Relaxed point defects in GaNi4Si7 (P-43m)

Each is one defect in a periodic cell, named by the atoms that it adds and removes. Nearby atoms may have rearranged, and its site needn't be the most stable one. Unless it was free, the lattice is the bulk crystal's, which may come from another functional.

One interstitial H atom (Ga4HNi16Si28), relaxed in LDA with the lattice free:
49
Lattice="-5.3867 -5.3875 -5.3318 -5.3863 -5.3873 5.3313 -5.3871 5.3877 -5.3316" pbc="T T T"
Si -10.752 -0.011 -8.015
Ni -9.377 -1.377 -6.7
Si -8.04 -2.679 -5.351
Si -8.043 -0.02 -5.35
Ga -10.844 -5.296 -5.328
Si -7.98 -5.317 -5.335
Si -13.452 -2.689 -5.342
Si -10.763 -2.673 -5.348
Ga -10.766 -0.024 -5.346
Si -7.979 2.611 -5.345
Ni -14.763 -3.998 -3.958
Ni -9.369 -4 -4.008
Ni -12.143 -1.378 -3.958
Ni -6.726 -1.378 -3.964
Ni -9.375 1.36 -4.011
Ni -6.727 4.008 -4.012
Si -13.443 -5.401 -2.684
Si -10.739 -5.402 -2.699
Si -8.066 -5.401 -2.699
Si -10.74 -2.697 -2.683
Si -8.063 -2.697 -2.68
Si -5.369 -2.698 -2.655
Si -10.743 -0.002 -2.683
Si -8.066 -0.003 -2.685
Si -5.368 0.001 -2.661
Si -8.068 2.702 -2.704
Si -5.364 2.7 -2.685
Si -13.441 -2.699 -2.649
Ni -9.375 -6.766 -1.385
Ni -12.09 -4.051 -1.4
Ni -6.764 -4.048 -1.392
Ni -9.376 -1.376 -1.368
Ni -6.766 1.4 -1.399
Ni -3.991 -1.376 -1.297
Si -10.741 -8.075 -0.01
Ga -10.739 -5.402 -0.007
Si -8.066 -5.399 -0.01
Si -5.435 -2.773 -0.004
Si -10.734 -2.711 -0.019
Si -8.074 -2.714 -0.019
Ga -10.73 0.013 -0.015
Si -8.08 0.01 -0.016
H -4.07 -1.292 0.187
Ni -6.753 -1.385 1.323
Ni -9.376 -4.027 1.367
Si -5.353 -2.688 2.633
Si -8.056 -5.385 2.676
Si -8.057 -2.691 2.651
Ni -6.707 -3.991 3.94
